Relaxed structures from a DFT study of the gas-phase reaction MoF6 + cyclo[CH2SiH2CH2SiH2] → Mo(CH2SiH2CH2SiH2F)F5; second reactant: a molecular model of a carbosilane ring of two Si, surface modeled: a low-k organosilicate

They can include metastable forms and fragments. Learned potentials proposed many of the starting structures.

A free molecule (2 C, 6 F, 8 H, 1 Mo and 2 Si atoms, singlet), relaxed in ωB97X-D3(BJ):
19
pbc="F F F"
Mo -0.449 1.155 1.854
C -0.708 1.313 -0.195
H -0.818 2.368 -0.481
H -1.599 0.73 -0.465
Si 0.82 0.602 -1.078
H 2.001 1.431 -0.74
H 0.508 0.753 -2.524
C 1.12 -1.192 -0.674
H 1.274 -1.306 0.41
H 2.061 -1.484 -1.172
Si -0.214 -2.336 -1.269
H -0.377 -3.524 -0.4
H 0.051 -2.746 -2.67
F -1.625 -1.553 -1.283
F -2.28 1.351 1.904
F 0.629 2.585 1.405
F -0.618 2.117 3.411
F -0.901 -0.616 1.61
F 1.125 0.352 2.358
